Relaxed structures from a DFT study of gaseous OsI; name: osmium monoiodide

They can include metastable forms and fragments. An ion may have rearranged or come apart. Learned potentials proposed many of the starting structures.

The neutral form of OsI (1 I and 1 Os atoms, quartet), relaxed in ωB97X-D3(BJ):
2
pbc="F F F"
Os -0.1 -0.402 -1.17
I 0.1 0.402 1.17

The cation of OsI (1 I and 1 Os atoms, charge +1, quintet), relaxed in ωB97X-D3(BJ):
2
pbc="F F F"
Os -0.096 -0.409 -1.126
I 0.096 0.409 1.126

The anion of OsI (1 I and 1 Os atoms, charge -1, quintet), relaxed in ωB97X-D3(BJ):
2
pbc="F F F"
Os -0.107 -0.454 -1.248
I 0.107 0.454 1.248
